Relaxed crystal structures

Hf23TiO24N16 (Pmm2), relaxed in r2SCANh:
{"group": "Pmm2", "cell": {"a": 10.467, "b": 8.048, "c": 10.481}, "sites": [["Ti", "1a", 0, 0, 0.1977], ["Hf", "1b", 0, 0.5, 0.1894], ["Hf", "1c", 0.5, 0, 0.8093], ["Hf", "1d", 0.5, 0.5, 0.8077], ["Hf", "2e", 0.302, 0, 0.1429], ["Hf", "2f", 0.3079, 0.5, 0.1441], ["Hf", "2e", 0.1901, 0, 0.859], ["Hf", "2f", 0.1928, 0.5, 0.8559], ["Hf", "2g", 0, 0.25, 0.6922], ["Hf", "2h", 0.5, 0.2476, 0.3084], ["Hf", "4i", 0.3073, 0.2489, 0.6436], ["Hf", "4i", 0.1889, 0.2501, 0.355], ["O", "1a", 0, 0, 0.7531], ["O", "1b", 0, 0.5, 0.7515], ["O", "1c", 0.5, 0, 0.2483], ["O", "1d", 0.5, 0.5, 0.2471], ["O", "2e", 0.1288, 0, 0.0471], ["O", "2f", 0.1347, 0.5, 0.0432], ["O", "2e", 0.3646, 0, 0.9579], ["O", "2f", 0.3665, 0.5, 0.9567], ["O", "2g", 0, 0.2475, 0.2474], ["O", "2h", 0.5, 0.2496, 0.7484], ["O", "4i", 0.1334, 0.2489, 0.5434], ["O", "4i", 0.3648, 0.2468, 0.4556], ["N", "2e", 0.1594, 0, 0.2978], ["N", "2f", 0.1697, 0.5, 0.3016], ["N", "2e", 0.3286, 0, 0.7006], ["N", "2f", 0.3288, 0.5, 0.6984], ["N", "4i", 0.1711, 0.2498, 0.8014], ["N", "4i", 0.3266, 0.2489, 0.2]]}

MgHf22MoO24N16 (Pmm2), relaxed in r2SCANh:
{"group": "Pmm2", "cell": {"a": 10.438, "b": 8.068, "c": 10.468}, "sites": [["Mo", "1a", 0, 0, 0.2049], ["Mg", "1b", 0, 0.5, 0.1762], ["Hf", "1c", 0.5, 0, 0.8085], ["Hf", "1d", 0.5, 0.5, 0.807], ["Hf", "2e", 0.3059, 0, 0.1428], ["Hf", "2f", 0.3029, 0.5, 0.1423], ["Hf", "2e", 0.19, 0, 0.8577], ["Hf", "2f", 0.1914, 0.5, 0.8586], ["Hf", "2g", 0, 0.2505, 0.6928], ["Hf", "2h", 0.5, 0.251, 0.3082], ["Hf", "4i", 0.3073, 0.2501, 0.6437], ["Hf", "4i", 0.1876, 0.2601, 0.3549], ["O", "1a", 0, 0, 0.7537], ["O", "1b", 0, 0.5, 0.7511], ["O", "1c", 0.5, 0, 0.2458], ["O", "1d", 0.5, 0.5, 0.2486], ["O", "2e", 0.1262, 0, 0.0506], ["O", "2f", 0.1366, 0.5, 0.0421], ["O", "2e", 0.364, 0, 0.9589], ["O", "2f", 0.3678, 0.5, 0.9559], ["O", "2g", 0, 0.2361, 0.2506], ["O", "2h", 0.5, 0.249, 0.7484], ["O", "4i", 0.133, 0.248, 0.5436], ["O", "4i", 0.3648, 0.2486, 0.4553], ["N", "2e", 0.1556, 0, 0.2968], ["N", "2f", 0.1694, 0.5, 0.3033], ["N", "2e", 0.328, 0, 0.7014], ["N", "2f", 0.3286, 0.5, 0.6969], ["N", "4i", 0.1712, 0.2493, 0.8021], ["N", "4i", 0.325, 0.248, 0.2]]}

Hf22TaNbO24N16 (Pm), relaxed in r2SCANh:
{"group": "Pm", "cell": {"a": 10.566, "b": 8.009, "c": 10.438, "beta": 90.97}, "sites": [["Nb", "1a", 0.2866, 0, 0.1297], ["Ta", "1a", 0.2139, 0, 0.8736], ["Hf", "1a", 0.995, 0, 0.1948], ["Hf", "1a", 0.507, 0, 0.8033], ["Hf", "1a", 0.6866, 0, 0.1429], ["Hf", "1a", 0.8129, 0, 0.8576], ["Hf", "1b", -0.0014, 0.5, 0.1933], ["Hf", "1b", 0.5013, 0.5, 0.8074], ["Hf", "1b", 0.3044, 0.5, 0.1438], ["Hf", "1b", 0.69, 0.5, 0.1434], ["Hf", "1b", 0.1953, 0.5, 0.8582], ["Hf", "1b", 0.8095, 0.5, 0.8577], ["Hf", "2c", 0.0029, 0.2458, 0.6948], ["Hf", "2c", 0.4967, 0.2455, 0.3066], ["Hf", "2c", 0.3083, 0.2472, 0.6444], ["Hf", "2c", 0.6957, 0.2511, 0.6429], ["Hf", "2c", 0.1913, 0.2468, 0.3571], ["Hf", "2c", 0.8049, 0.2505, 0.3569], ["O", "1a", -0.0033, 0, 0.7482], ["O", "1a", 0.5035, 0, 0.2539], ["O", "1a", 0.1107, 0, 0.0382], ["O", "1a", 0.3863, 0, 0.9562], ["O", "1a", 0.8594, 0, 0.0475], ["O", "1a", 0.6386, 0, 0.9522], ["O", "1b", 0.0093, 0.5, 0.756], ["O", "1b", 0.4908, 0.5, 0.2452], ["O", "1b", 0.1315, 0.5, 0.043], ["O", "1b", 0.8637, 0.5, 0.0463], ["O", "1b", 0.3683, 0.5, 0.9583], ["O", "1b", 0.6358, 0.5, 0.9542], ["O", "2c", -0.0026, 0.251, 0.2552], ["O", "2c", 0.5024, 0.2511, 0.7441], ["O", "2c", 0.135, 0.2505, 0.5466], ["O", "2c", 0.8674, 0.2521, 0.545], ["O", "2c", 0.365, 0.2488, 0.4557], ["O", "2c", 0.633, 0.2521, 0.4554], ["N", "1a", 0.1661, 0, 0.306], ["N", "1a", 0.3309, 0, 0.6991], ["N", "1a", 0.8249, 0, 0.3022], ["N", "1a", 0.6759, 0, 0.6969], ["N", "1b", 0.1731, 0.5, 0.3003], ["N", "1b", 0.8278, 0.5, 0.3007], ["N", "1b", 0.326, 0.5, 0.7012], ["N", "1b", 0.6719, 0.5, 0.6998], ["N", "2c", 0.1782, 0.238, 0.8119], ["N", "2c", 0.321, 0.2392, 0.1909], ["N", "2c", 0.8336, 0.2516, 0.8018], ["N", "2c", 0.666, 0.2515, 0.1989]]}

MgUHf22O24N16 (Pm), relaxed in r2SCANh:
{"group": "Pm", "cell": {"a": 10.549, "b": 8.046, "c": 10.51, "beta": 89.92}, "sites": [["U", "1a", 0.3158, 0, 0.1498], ["Mg", "1b", 0.3041, 0.5, 0.1342], ["Hf", "1a", 0.1905, 0, 0.8524], ["Hf", "1a", 0.9982, 0, 0.19], ["Hf", "1a", 0.5004, 0, 0.8044], ["Hf", "1a", 0.6938, 0, 0.1451], ["Hf", "1a", 0.8059, 0, 0.8563], ["Hf", "1b", 0.0041, 0.5, 0.1877], ["Hf", "1b", 0.4969, 0.5, 0.8107], ["Hf", "1b", 0.6921, 0.5, 0.1434], ["Hf", "1b", 0.1951, 0.5, 0.8613], ["Hf", "1b", 0.807, 0.5, 0.857], ["Hf", "2c", -0.0005, 0.2515, 0.6921], ["Hf", "2c", 0.504, 0.2579, 0.3127], ["Hf", "2c", 0.307, 0.2519, 0.6431], ["Hf", "2c", 0.6934, 0.2519, 0.6451], ["Hf", "2c", 0.1892, 0.2585, 0.3583], ["Hf", "2c", 0.809, 0.252, 0.3563], ["O", "1a", 0, 0, 0.7523], ["O", "1a", 0.5043, 0, 0.2614], ["O", "1a", 0.1305, 0, 0.0407], ["O", "1a", 0.3654, 0, 0.9495], ["O", "1a", 0.865, 0, 0.0444], ["O", "1a", 0.6326, 0, 0.9572], ["O", "1b", -0.0024, 0.5, 0.7507], ["O", "1b", 0.5024, 0.5, 0.253], ["O", "1b", 0.1273, 0.5, 0.0404], ["O", "1b", 0.8634, 0.5, 0.044], ["O", "1b", 0.3658, 0.5, 0.954], ["O", "1b", 0.6341, 0.5, 0.9568], ["O", "2c", 0.0006, 0.249, 0.2523], ["O", "2c", 0.5, 0.2501, 0.746], ["O", "2c", 0.1325, 0.2486, 0.5427], ["O", "2c", 0.8657, 0.2509, 0.5436], ["O", "2c", 0.363, 0.2581, 0.4532], ["O", "2c", 0.6345, 0.2533, 0.4571], ["N", "1a", 0.1738, 0, 0.2997], ["N", "1a", 0.3292, 0, 0.6962], ["N", "1a", 0.8297, 0, 0.3005], ["N", "1a", 0.6719, 0, 0.6992], ["N", "1b", 0.1696, 0.5, 0.3028], ["N", "1b", 0.8293, 0.5, 0.3], ["N", "1b", 0.33, 0.5, 0.6971], ["N", "1b", 0.6719, 0.5, 0.7006], ["N", "2c", 0.1712, 0.2507, 0.7983], ["N", "2c", 0.3285, 0.2378, 0.1923], ["N", "2c", 0.8288, 0.2494, 0.801], ["N", "2c", 0.671, 0.2496, 0.2004]]}

ZnUHf22O24N16 (Pm), relaxed in r2SCANh:
{"group": "Pm", "cell": {"a": 10.566, "b": 8.039, "c": 10.506, "beta": 89.84}, "sites": [["U", "1a", 0.3165, 0, 0.1488], ["Zn", "1b", 0.2979, 0.5, 0.1356], ["Hf", "1a", 0.1904, 0, 0.8519], ["Hf", "1a", 0.9985, 0, 0.1897], ["Hf", "1a", 0.5007, 0, 0.8044], ["Hf", "1a", 0.6944, 0, 0.1448], ["Hf", "1a", 0.806, 0, 0.8563], ["Hf", "1b", 0.002, 0.5, 0.1879], ["Hf", "1b", 0.4967, 0.5, 0.8121], ["Hf", "1b", 0.6912, 0.5, 0.1447], ["Hf", "1b", 0.1941, 0.5, 0.8608], ["Hf", "1b", 0.8066, 0.5, 0.8578], ["Hf", "2c", -0.0007, 0.2516, 0.6917], ["Hf", "2c", 0.5048, 0.2575, 0.3133], ["Hf", "2c", 0.307, 0.252, 0.643], ["Hf", "2c", 0.6934, 0.252, 0.6455], ["Hf", "2c", 0.1897, 0.2585, 0.3578], ["Hf", "2c", 0.809, 0.2513, 0.3566], ["O", "1a", -0.0001, 0, 0.7522], ["O", "1a", 0.5041, 0, 0.2603], ["O", "1a", 0.1314, 0, 0.0405], ["O", "1a", 0.3654, 0, 0.9493], ["O", "1a", 0.8656, 0, 0.0441], ["O", "1a", 0.6329, 0, 0.9572], ["O", "1b", -0.0025, 0.5, 0.7502], ["O", "1b", 0.5103, 0.5, 0.2603], ["O", "1b", 0.1206, 0.5, 0.0371], ["O", "1b", 0.8619, 0.5, 0.0447], ["O", "1b", 0.364, 0.5, 0.9552], ["O", "1b", 0.6334, 0.5, 0.9577], ["O", "2c", 0.0008, 0.2488, 0.2525], ["O", "2c", 0.4999, 0.2502, 0.7464], ["O", "2c", 0.1327, 0.2485, 0.542], ["O", "2c", 0.8656, 0.2513, 0.5439], ["O", "2c", 0.3628, 0.2579, 0.4528], ["O", "2c", 0.6349, 0.2506, 0.4578], ["N", "1a", 0.1748, 0, 0.2988], ["N", "1a", 0.3296, 0, 0.6962], ["N", "1a", 0.8305, 0, 0.3004], ["N", "1a", 0.6721, 0, 0.6996], ["N", "1b", 0.1682, 0.5, 0.3025], ["N", "1b", 0.8292, 0.5, 0.3007], ["N", "1b", 0.3303, 0.5, 0.6977], ["N", "1b", 0.6713, 0.5, 0.7016], ["N", "2c", 0.171, 0.2505, 0.7976], ["N", "2c", 0.3298, 0.2399, 0.1908], ["N", "2c", 0.829, 0.2496, 0.8011], ["N", "2c", 0.6717, 0.2487, 0.2009]]}

UHf23CO23N16 (Pm), relaxed in r2SCANh:
{"group": "Pm", "cell": {"a": 10.537, "b": 8.08, "c": 10.534, "beta": 90.12}, "sites": [["U", "1a", 0.3146, 0, 0.1461], ["Hf", "1b", 0.3069, 0.5, 0.1415], ["Hf", "1a", 0.1914, 0, 0.8504], ["Hf", "1a", 0.9946, 0, 0.1903], ["Hf", "1a", 0.5017, 0, 0.8029], ["Hf", "1a", 0.6837, 0, 0.1469], ["Hf", "1a", 0.8065, 0, 0.8583], ["Hf", "1b", -0.0017, 0.5, 0.1904], ["Hf", "1b", 0.5003, 0.5, 0.8075], ["Hf", "1b", 0.6916, 0.5, 0.1434], ["Hf", "1b", 0.1921, 0.5, 0.8551], ["Hf", "1b", 0.8069, 0.5, 0.8566], ["Hf", "2c", -0.0014, 0.2503, 0.6925], ["Hf", "2c", 0.5022, 0.2518, 0.3111], ["Hf", "2c", 0.3073, 0.2517, 0.6425], ["Hf", "2c", 0.6936, 0.2506, 0.6437], ["Hf", "2c", 0.1886, 0.2544, 0.3592], ["Hf", "2c", 0.8073, 0.2506, 0.3558], ["O", "1a", 0.0003, 0, 0.7514], ["C", "1a", 0.4916, 0, 0.2458], ["O", "1a", 0.134, 0, 0.0407], ["O", "1a", 0.3664, 0, 0.9468], ["O", "1a", 0.8665, 0, 0.0435], ["O", "1a", 0.6337, 0, 0.9546], ["O", "1b", -0.0006, 0.5, 0.7523], ["O", "1b", 0.4956, 0.5, 0.2346], ["O", "1b", 0.1333, 0.5, 0.0422], ["O", "1b", 0.8652, 0.5, 0.0435], ["O", "1b", 0.3655, 0.5, 0.9556], ["O", "1b", 0.6338, 0.5, 0.9558], ["O", "2c", 0.0005, 0.2494, 0.2513], ["O", "2c", 0.4997, 0.2505, 0.7458], ["O", "2c", 0.1319, 0.2489, 0.5441], ["O", "2c", 0.8659, 0.2511, 0.5446], ["O", "2c", 0.362, 0.2645, 0.4556], ["O", "2c", 0.6351, 0.254, 0.4576], ["N", "1a", 0.1728, 0, 0.3007], ["N", "1a", 0.3284, 0, 0.6948], ["N", "1a", 0.8294, 0, 0.3013], ["N", "1a", 0.6722, 0, 0.6976], ["N", "1b", 0.1698, 0.5, 0.3004], ["N", "1b", 0.8314, 0.5, 0.3012], ["N", "1b", 0.3286, 0.5, 0.7002], ["N", "1b", 0.6712, 0.5, 0.7002], ["N", "2c", 0.1712, 0.2505, 0.799], ["N", "2c", 0.3221, 0.2507, 0.198], ["N", "2c", 0.8289, 0.2498, 0.8016], ["N", "2c", 0.6738, 0.2531, 0.2018]]}

MgUHf22O24N16 (P1), relaxed in r2SCANh:
{"group": "P1", "cell": {"a": 10.529, "b": 8.051, "c": 10.514, "alpha": 90.03, "beta": 90.02, "gamma": 90.08}, "sites": [["U", "1a", 0.3162, 0.004, 0.149], ["Mg", "1a", 0.5044, 0.2545, 0.3225], ["Hf", "1a", 0.5055, 0.7445, 0.3111], ["Hf", "1a", 0.3111, 0.4992, 0.1405], ["Hf", "1a", 0.191, 0.0011, 0.8517], ["Hf", "1a", 0.9957, 0.0022, 0.1899], ["Hf", "1a", 0.5017, 0.0005, 0.8039], ["Hf", "1a", 0.6893, 0.0044, 0.1473], ["Hf", "1a", 0.8056, 0.0008, 0.858], ["Hf", "1a", -0.0015, 0.4982, 0.1887], ["Hf", "1a", 0.5007, 0.4996, 0.8064], ["Hf", "1a", 0.6881, 0.494, 0.1448], ["Hf", "1a", 0.1925, 0.4994, 0.8541], ["Hf", "1a", 0.8066, 0.4992, 0.8577], ["Hf", "1a", -0.002, 0.2503, 0.6927], ["Hf", "1a", -0.0016, 0.7497, 0.6926], ["Hf", "1a", 0.3091, 0.2508, 0.6389], ["Hf", "1a", 0.3077, 0.7492, 0.6421], ["Hf", "1a", 0.693, 0.2508, 0.6413], ["Hf", "1a", 0.6941, 0.7492, 0.6444], ["Hf", "1a", 0.1906, 0.2557, 0.3608], ["Hf", "1a", 0.1874, 0.7461, 0.3593], ["Hf", "1a", 0.8013, 0.2511, 0.3565], ["Hf", "1a", 0.8078, 0.7483, 0.3551], ["O", "1a", 0.0003, -0.0003, 0.7528], ["O", "1a", 0.5021, 0.9929, 0.253], ["O", "1a", 0.1324, -0.0006, 0.041], ["O", "1a", 0.3663, 0.0015, 0.9503], ["O", "1a", 0.8649, 0.0005, 0.045], ["O", "1a", 0.6322, -0.0003, 0.9567], ["O", "1a", -0.0001, 0.5004, 0.7528], ["O", "1a", 0.4925, 0.5053, 0.2381], ["O", "1a", 0.1351, 0.502, 0.0417], ["O", "1a", 0.865, 0.4992, 0.0442], ["O", "1a", 0.3663, 0.5007, 0.9545], ["O", "1a", 0.6331, 0.4991, 0.956], ["O", "1a", 0.0034, 0.25, 0.2489], ["O", "1a", 0.0023, 0.7506, 0.2526], ["O", "1a", 0.4997, 0.2502, 0.745], ["O", "1a", 0.4996, 0.7498, 0.7455], ["O", "1a", 0.1309, 0.2504, 0.5431], ["O", "1a", 0.1315, 0.75, 0.5425], ["O", "1a", 0.8674, 0.2499, 0.5451], ["O", "1a", 0.8657, 0.7497, 0.5442], ["O", "1a", 0.3598, 0.2553, 0.4516], ["O", "1a", 0.3618, 0.7442, 0.4524], ["O", "1a", 0.6368, 0.2542, 0.4593], ["O", "1a", 0.6341, 0.7451, 0.4574], ["N", "1a", 0.1762, 0.0007, 0.3005], ["N", "1a", 0.3292, 0, 0.696], ["N", "1a", 0.8303, -0.0002, 0.3014], ["N", "1a", 0.6721, -0.0003, 0.6991], ["N", "1a", 0.1756, 0.5011, 0.2976], ["N", "1a", 0.8311, 0.4996, 0.3004], ["N", "1a", 0.3294, 0.5, 0.6977], ["N", "1a", 0.6718, 0.5003, 0.7002], ["N", "1a", 0.1719, 0.2504, 0.7982], ["N", "1a", 0.1718, 0.7499, 0.7976], ["N", "1a", 0.3202, 0.2427, 0.1868], ["N", "1a", 0.3245, 0.7588, 0.191], ["N", "1a", 0.8295, 0.2498, 0.803], ["N", "1a", 0.829, 0.7503, 0.8017], ["N", "1a", 0.6726, 0.2497, 0.1997], ["N", "1a", 0.6725, 0.7484, 0.2022]]}

CaUHf22O24N16 (P1), relaxed in r2SCANh:
{"group": "P1", "cell": {"a": 10.608, "b": 8.058, "c": 10.542, "alpha": 90.07, "beta": 90.09, "gamma": 90.03}, "sites": [["U", "1a", 0.3113, 0.0028, 0.1474], ["Ca", "1a", 0.5023, 0.2571, 0.3202], ["Hf", "1a", 0.5065, 0.7463, 0.3066], ["Hf", "1a", 0.308, 0.5002, 0.1386], ["Hf", "1a", 0.1907, -0.0006, 0.8513], ["Hf", "1a", 0.9952, 0.0003, 0.1898], ["Hf", "1a", 0.5017, 0.0005, 0.8045], ["Hf", "1a", 0.6927, 0.0039, 0.1456], ["Hf", "1a", 0.8055, -0.0006, 0.8578], ["Hf", "1a", -0.0009, 0.5001, 0.1887], ["Hf", "1a", 0.5009, 0.4995, 0.8067], ["Hf", "1a", 0.6928, 0.4964, 0.1428], ["Hf", "1a", 0.1926, 0.501, 0.854], ["Hf", "1a", 0.8066, 0.5007, 0.8573], ["Hf", "1a", -0.0021, 0.2503, 0.6953], ["Hf", "1a", -0.0018, 0.7496, 0.692], ["Hf", "1a", 0.3051, 0.2505, 0.6432], ["Hf", "1a", 0.3079, 0.749, 0.6415], ["Hf", "1a", 0.6966, 0.2504, 0.6442], ["Hf", "1a", 0.6938, 0.749, 0.6435], ["Hf", "1a", 0.1852, 0.2551, 0.3627], ["Hf", "1a", 0.1881, 0.7457, 0.3595], ["Hf", "1a", 0.8079, 0.2516, 0.3569], ["Hf", "1a", 0.8082, 0.7487, 0.3556], ["O", "1a", 0.0005, -0.0012, 0.7541], ["O", "1a", 0.5028, 0.9877, 0.241], ["O", "1a", 0.1308, -0.0034, 0.04], ["O", "1a", 0.3655, -0.0007, 0.9507], ["O", "1a", 0.8658, -0.0038, 0.0443], ["O", "1a", 0.6334, -0.0011, 0.9563], ["O", "1a", -0.0002, 0.5012, 0.7539], ["O", "1a", 0.4935, 0.5142, 0.2256], ["O", "1a", 0.1348, 0.5053, 0.041], ["O", "1a", 0.8667, 0.5039, 0.0432], ["O", "1a", 0.3655, 0.5019, 0.954], ["O", "1a", 0.6345, 0.5011, 0.9553], ["O", "1a", 0.0032, 0.25, 0.2488], ["O", "1a", 0.0035, 0.7506, 0.2521], ["O", "1a", 0.4994, 0.2501, 0.7471], ["O", "1a", 0.4996, 0.7498, 0.7444], ["O", "1a", 0.1269, 0.2499, 0.546], ["O", "1a", 0.1324, 0.75, 0.5425], ["O", "1a", 0.8708, 0.25, 0.548], ["O", "1a", 0.865, 0.7497, 0.5447], ["O", "1a", 0.3486, 0.2548, 0.4587], ["O", "1a", 0.3628, 0.7446, 0.4508], ["O", "1a", 0.6485, 0.2533, 0.4629], ["O", "1a", 0.6338, 0.7455, 0.4557], ["N", "1a", 0.1745, 0.0003, 0.3006], ["N", "1a", 0.3289, -0.0007, 0.6977], ["N", "1a", 0.833, -0.0009, 0.3018], ["N", "1a", 0.6717, -0.0008, 0.7], ["N", "1a", 0.1744, 0.5009, 0.298], ["N", "1a", 0.8344, 0.5012, 0.3008], ["N", "1a", 0.3293, 0.5005, 0.6989], ["N", "1a", 0.6716, 0.5005, 0.7008], ["N", "1a", 0.1713, 0.2504, 0.8008], ["N", "1a", 0.1716, 0.7497, 0.796], ["N", "1a", 0.3125, 0.2427, 0.1845], ["N", "1a", 0.3211, 0.7591, 0.1913], ["N", "1a", 0.8297, 0.2496, 0.805], ["N", "1a", 0.8291, 0.7504, 0.8], ["N", "1a", 0.6852, 0.2508, 0.1957], ["N", "1a", 0.6759, 0.749, 0.2031]]}

UHf22SnO24N16 (P1), relaxed in r2SCANh:
{"group": "P1", "cell": {"a": 10.539, "b": 8.083, "c": 10.561, "alpha": 89.99, "beta": 89.79, "gamma": 90.07}, "sites": [["U", "1a", 0.3157, 0.0014, 0.1379], ["Sn", "1a", 0.5021, 0.2525, 0.3162], ["Hf", "1a", 0.5026, 0.7463, 0.3163], ["Hf", "1a", 0.3078, 0.5025, 0.146], ["Hf", "1a", 0.1879, -0.0001, 0.8492], ["Hf", "1a", 0.9985, 0.0007, 0.1892], ["Hf", "1a", 0.5004, -0.0009, 0.8008], ["Hf", "1a", 0.6919, -0.0015, 0.1457], ["Hf", "1a", 0.8049, 0.0001, 0.8568], ["Hf", "1a", -0.0009, 0.5008, 0.1902], ["Hf", "1a", 0.5, 0.5003, 0.809], ["Hf", "1a", 0.6915, 0.5006, 0.1447], ["Hf", "1a", 0.1928, 0.4997, 0.8567], ["Hf", "1a", 0.8067, 0.4996, 0.8572], ["Hf", "1a", -0.0009, 0.2513, 0.6909], ["Hf", "1a", -0.001, 0.7485, 0.6916], ["Hf", "1a", 0.3079, 0.2513, 0.6435], ["Hf", "1a", 0.3066, 0.7484, 0.644], ["Hf", "1a", 0.6932, 0.2512, 0.6445], ["Hf", "1a", 0.6946, 0.7485, 0.6446], ["Hf", "1a", 0.1891, 0.2532, 0.3577], ["Hf", "1a", 0.1907, 0.7484, 0.3584], ["Hf", "1a", 0.8088, 0.2504, 0.3557], ["Hf", "1a", 0.8087, 0.7495, 0.3556], ["O", "1a", -0.0008, 0.0001, 0.7483], ["O", "1a", 0.5107, 0.9944, 0.2615], ["O", "1a", 0.126, 0.0065, 0.0352], ["O", "1a", 0.3639, -0.0059, 0.9394], ["O", "1a", 0.8627, 0.0014, 0.0435], ["O", "1a", 0.6308, -0.0007, 0.9557], ["O", "1a", -0.0013, 0.4995, 0.7522], ["O", "1a", 0.504, 0.5036, 0.2502], ["O", "1a", 0.1353, 0.4993, 0.0444], ["O", "1a", 0.8652, 0.4979, 0.0434], ["O", "1a", 0.3656, 0.5012, 0.9573], ["O", "1a", 0.6337, 0.5007, 0.9571], ["O", "1a", -0.0008, 0.2505, 0.2508], ["O", "1a", -0.001, 0.7508, 0.2498], ["O", "1a", 0.5002, 0.2506, 0.746], ["O", "1a", 0.5004, 0.7489, 0.7455], ["O", "1a", 0.1349, 0.2528, 0.5437], ["O", "1a", 0.1334, 0.7481, 0.5446], ["O", "1a", 0.8652, 0.2517, 0.5427], ["O", "1a", 0.8668, 0.7483, 0.5435], ["O", "1a", 0.3657, 0.2539, 0.4575], ["O", "1a", 0.3642, 0.745, 0.4589], ["O", "1a", 0.635, 0.2536, 0.4581], ["O", "1a", 0.637, 0.7456, 0.4589], ["N", "1a", 0.1684, 0.0005, 0.3005], ["N", "1a", 0.3282, 0, 0.6928], ["N", "1a", 0.8292, 0.0005, 0.2999], ["N", "1a", 0.6733, -0.0003, 0.6976], ["N", "1a", 0.1671, 0.5009, 0.301], ["N", "1a", 0.8292, 0.4996, 0.2997], ["N", "1a", 0.3294, 0.4999, 0.7019], ["N", "1a", 0.6717, 0.4998, 0.7013], ["N", "1a", 0.1699, 0.2512, 0.7983], ["N", "1a", 0.1694, 0.7485, 0.7995], ["N", "1a", 0.3332, 0.2606, 0.2093], ["N", "1a", 0.3307, 0.7437, 0.2078], ["N", "1a", 0.8286, 0.2496, 0.8003], ["N", "1a", 0.8287, 0.7501, 0.8015], ["N", "1a", 0.6675, 0.2498, 0.2024], ["N", "1a", 0.6728, 0.7492, 0.201]]}
